Relaxed crystal structures

SnWO4 (P21/c), relaxed in r2SCAN+rVV10:
{"group": "P2_1/c", "cell": {"a": 5.108, "b": 12.069, "c": 6.144, "beta": 96.69}, "sites": [["Sn", "4e", 0.1474, 0.1305, 0.0861], ["W", "4e", 0.3192, 0.6216, 0.0051], ["O", "4e", 0.1182, 0.7245, 0.8621], ["O", "4e", 0.1182, 0.5641, 0.1946], ["O", "4e", 0.3915, 0.5262, 0.7992], ["O", "4e", 0.3926, 0.196, 0.3673]]}

Cs2SnO2 (P212121), relaxed in r2SCAN+rVV10:
{"group": "P2_12_12_1", "cell": {"a": 5.917, "b": 7.732, "c": 11.696}, "sites": [["Cs", "4a", 0.9934, 0.3558, 0.2608], ["Cs", "4a", 0.9904, 0.8952, 0.9125], ["Sn", "4a", 0.9972, 0.3846, 0.9417], ["O", "4a", 0.9813, 0.5761, 0.0562], ["O", "4a", 0.1678, 0.2076, 0.0445]]}

Na2SnO2 (Pbcn), relaxed in r2SCAN+rVV10:
{"group": "Pbcn", "cell": {"a": 16.697, "b": 6.727, "c": 5.717}, "sites": [["Na", "4c", 0, 0.1296, 0.25], ["Na", "4c", 0, 0.611, 0.25], ["Na", "8d", 0.1488, 0.6259, 0.9188], ["Sn", "8d", 0.158, 0.1333, 0.9307], ["O", "8d", 0.088, 0.6499, 0.5598], ["O", "8d", 0.0971, 0.0963, 0.6112]]}

Na2SnO2 (Pbca), relaxed in r2SCAN+rVV10:
{"group": "Pbca", "cell": {"a": 16.742, "b": 6.69, "c": 5.716}, "sites": [["Na", "8c", -0.0038, 0.8754, 0.2566], ["Na", "8c", 0.1513, 0.3752, 0.9218], ["Sn", "8c", 0.156, 0.8796, 0.9344], ["O", "8c", 0.0902, 0.3986, 0.5671], ["O", "8c", 0.0936, 0.8501, 0.6141]]}

K2SnO2 (Pbcn), relaxed in r2SCAN+rVV10:
{"group": "Pbcn", "cell": {"a": 19.591, "b": 7.292, "c": 5.991}, "sites": [["K", "4c", 0, 0.1361, 0.25], ["K", "4c", 0, 0.6152, 0.25], ["K", "8d", 0.1632, 0.6277, 0.9266], ["Sn", "8d", 0.148, 0.1203, 0.9318], ["O", "8d", 0.0942, 0.6655, 0.5456], ["O", "8d", 0.0976, 0.0855, 0.6216]]}

K2SnO2 (Pbcn), relaxed in r2SCAN:
{"group": "Pbcn", "cell": {"a": 19.74, "b": 7.355, "c": 6.038}, "sites": [["K", "4c", 0, 0.1362, 0.25], ["K", "4c", 0, 0.6183, 0.25], ["K", "8d", 0.1623, 0.6284, 0.9261], ["Sn", "8d", 0.1477, 0.1201, 0.9328], ["O", "8d", 0.0942, 0.6667, 0.5439], ["O", "8d", 0.0979, 0.0836, 0.624]]}
